Relaxed structures from a DFT study of these cases:
- Hf in place of one Ru atom 0.2 Å below the Ru/Si-terminated CsCl-type RuSi(110) surface
- Hf in place of one Ru atom 2.2 Å below the Ru/Si-terminated CsCl-type RuSi(110) surface
- Hf in place of one Ru atom 4.2 Å below the Ru/Si-terminated CsCl-type RuSi(110) surface

They can include metastable forms, forms that only their symmetry keeps from distorting, and reference structures, such as a clean host or a free molecule. Many lattices were held, and may come from another functional. Learned potentials proposed many of the starting structures, and made any amorphous part.

A slab (1 Hf, 35 Ru and 36 Si atoms), relaxed in rev-vdW-DF2 with the first 24 atoms held:
72
Lattice="8.7915 0 0 -2.9305 8.2887 0 0 0 23.9" pbc="T T F"
Ru 4.396 0 5.5
Si 1.954 0.691 5.5
Ru -0.488 1.381 5.5
Si 5.861 2.072 5.5
Ru 3.419 2.763 5.5
Si 0.977 3.454 5.5
Ru -1.465 4.144 5.5
Si 4.884 4.835 5.5
Ru 2.442 5.526 5.5
Si 0 6.216 5.5
Ru -2.442 6.907 5.5
Si 3.907 7.598 5.5
Si 0 0 7.572
Ru 6.349 0.691 7.572
Si 3.907 1.381 7.572
Ru 1.465 2.072 7.572
Si -0.977 2.763 7.572
Ru 5.373 3.454 7.572
Si 2.93 4.144 7.572
Ru 0.488 4.835 7.572
Si -1.954 5.526 7.572
Ru 4.396 6.216 7.572
Si 1.954 6.907 7.572
Ru -0.489 7.598 7.572
Ru 4.401 0 9.635
Si 1.957 0.692 9.639
Ru 8.294 1.377 9.623
Si 5.861 2.072 9.641
Ru 3.428 2.767 9.623
Si 0.974 3.452 9.639
Ru 7.322 4.144 9.635
Si 4.883 4.833 9.645
Ru 2.44 5.525 9.642
Si 0 6.217 9.635
Ru -2.439 6.908 9.642
Si 3.909 7.6 9.645
Ru 1.466 2.072 11.646
Si 0.002 0.018 11.739
Ru 6.359 0.693 11.716
Si 3.904 1.393 11.743
Si -0.973 2.752 11.743
Ru 5.364 3.451 11.716
Si 2.929 4.126 11.739
Ru 0.463 4.828 11.704
Si 6.832 5.536 11.729
Ru 4.396 6.216 11.715
Si 1.96 6.897 11.729
Ru -0.463 7.605 11.704
Ru -0.388 1.444 13.741
Ru 3.319 2.7 13.741
Ru 2.414 5.515 13.737
Ru -2.413 6.918 13.737
Si 1.965 0.647 13.795
Si 5.861 2.073 13.84
Si 0.966 3.498 13.794
Ru 7.279 4.146 13.766
Si 4.846 4.803 13.811
Si 0 6.217 13.834
Si 3.946 7.63 13.811
Ru 1.513 8.287 13.767
Ru 4.396 6.217 15.726
Ru 6.484 0.698 15.774
Ru 5.239 3.448 15.774
Ru 0.447 4.791 15.779
Ru -0.446 7.642 15.78
Si 4.126 1.238 15.965
Si 7.596 2.908 15.967
Si 6.822 5.539 15.968
Si 1.971 6.894 15.968
Hf 1.465 2.072 16.094
Si 5.881 8.04 16.149
Si 2.912 4.394 16.151

A slab (1 Hf, 35 Ru and 36 Si atoms), relaxed in rev-vdW-DF2 with the first 24 atoms held:
72
Lattice="8.7915 0 0 -2.9305 8.2887 0 0 0 23.9" pbc="T T F"
Ru 4.396 0 5.5
Si 1.954 0.691 5.5
Ru -0.488 1.381 5.5
Si 5.861 2.072 5.5
Ru 3.419 2.763 5.5
Si 0.977 3.454 5.5
Ru -1.465 4.144 5.5
Si 4.884 4.835 5.5
Ru 2.442 5.526 5.5
Si 0 6.216 5.5
Ru -2.442 6.907 5.5
Si 3.907 7.598 5.5
Si 0 0 7.572
Ru 6.349 0.691 7.572
Si 3.907 1.381 7.572
Ru 1.465 2.072 7.572
Si -0.977 2.763 7.572
Ru 5.373 3.454 7.572
Si 2.93 4.144 7.572
Ru 0.488 4.835 7.572
Si -1.954 5.526 7.572
Ru 4.396 6.216 7.572
Si 1.954 6.907 7.572
Ru -0.489 7.598 7.572
Ru 4.396 0 9.641
Si 1.955 0.692 9.63
Ru -0.484 1.381 9.644
Si 5.86 2.076 9.648
Ru 3.426 2.766 9.645
Si 0.977 3.458 9.649
Ru -1.465 4.144 9.631
Si 4.884 4.831 9.649
Ru 2.435 5.523 9.645
Si 0.001 6.213 9.648
Ru 6.346 6.908 9.645
Si 3.906 7.597 9.631
Ru 6.357 0.682 11.709
Si 3.915 1.389 11.714
Ru 1.484 2.07 11.711
Si -0.967 2.748 11.692
Ru 5.421 3.468 11.743
Si 2.931 4.144 11.727
Ru 0.44 4.821 11.743
Si 6.828 5.54 11.692
Ru 4.377 6.218 11.711
Si 1.946 6.9 11.714
Ru -0.496 7.606 11.709
Si 0 0 11.753
Ru 4.396 -0.001 13.749
Ru -0.474 1.421 13.75
Si 5.821 1.948 13.82
Ru 3.462 2.766 13.756
Si 1.119 3.385 13.832
Si 4.742 4.902 13.832
Ru 2.399 5.521 13.756
Si 0.04 6.34 13.819
Ru 6.335 6.867 13.751
Si 1.951 0.689 13.858
Si 3.91 7.599 13.858
Hf -1.465 4.144 14.086
Ru 6.365 0.706 15.801
Ru 1.543 2.075 15.82
Ru 5.467 3.499 15.757
Ru 0.395 4.789 15.757
Ru 4.319 6.213 15.82
Ru -0.503 7.582 15.802
Si 2.93 4.145 15.909
Si 0 0 15.955
Si 3.939 1.323 16.01
Si 1.922 6.966 16.011
Si -0.84 2.513 16.328
Si 6.701 5.776 16.328

A slab (1 Hf, 35 Ru and 36 Si atoms), relaxed in rev-vdW-DF2 with the first 24 atoms held:
72
Lattice="8.7915 0 0 -2.9305 8.2887 0 0 0 23.9" pbc="T T F"
Ru 4.396 0 5.5
Si 1.954 0.691 5.5
Ru -0.488 1.381 5.5
Si 5.861 2.072 5.5
Ru 3.419 2.763 5.5
Si 0.977 3.454 5.5
Ru -1.465 4.144 5.5
Si 4.884 4.835 5.5
Ru 2.442 5.526 5.5
Si 0 6.216 5.5
Ru -2.442 6.907 5.5
Si 3.907 7.598 5.5
Si 0 0 7.572
Ru 6.349 0.691 7.572
Si 3.907 1.381 7.572
Ru 1.465 2.072 7.572
Si -0.977 2.763 7.572
Ru 5.373 3.454 7.572
Si 2.93 4.144 7.572
Ru 0.488 4.835 7.572
Si -1.954 5.526 7.572
Ru 4.396 6.216 7.572
Si 1.954 6.907 7.572
Ru -0.489 7.598 7.572
Si 1.933 0.746 9.571
Ru 8.286 1.388 9.647
Si 5.85 2.063 9.643
Ru 3.423 2.776 9.645
Ru 7.322 4.131 9.645
Si 4.895 4.844 9.643
Ru 2.46 5.519 9.646
Si 0.021 6.161 9.572
Si 3.908 7.598 9.64
Si 0.977 3.453 9.685
Ru -2.415 6.919 9.671
Ru 1.439 8.276 9.671
Ru 6.335 0.696 11.739
Ru 1.464 2.053 11.718
Ru 5.373 3.453 11.733
Ru 0.491 4.852 11.718
Ru 4.411 6.21 11.739
Si 8.657 0.048 11.754
Si 3.957 1.5 11.754
Si -0.961 2.768 11.773
Si 2.916 4.138 11.773
Si 6.789 5.406 11.754
Si 2.089 6.857 11.754
Hf -0.488 7.598 11.838
Ru -2.39 6.925 13.744
Ru 1.413 8.269 13.744
Ru 8.294 1.388 13.801
Ru 3.414 2.772 13.798
Ru -1.459 4.133 13.798
Ru 2.453 5.518 13.801
Si 5.854 2.065 13.91
Si 0.978 3.453 13.906
Si 4.893 4.841 13.91
Si 3.908 7.597 13.909
Si 1.926 0.764 14.054
Si 0.029 6.14 14.053
Ru 6.336 0.684 15.831
Ru 5.374 3.452 15.837
Ru 4.411 6.222 15.831
Ru 1.45 2.104 15.892
Ru 0.506 4.8 15.892
Ru -0.487 7.596 15.903
Si 8.786 0.005 16.043
Si 3.905 1.39 16.046
Si -1.949 5.515 16.046
Si 1.961 6.9 16.044
Si 7.793 2.756 16.071
Si 2.954 4.15 16.071
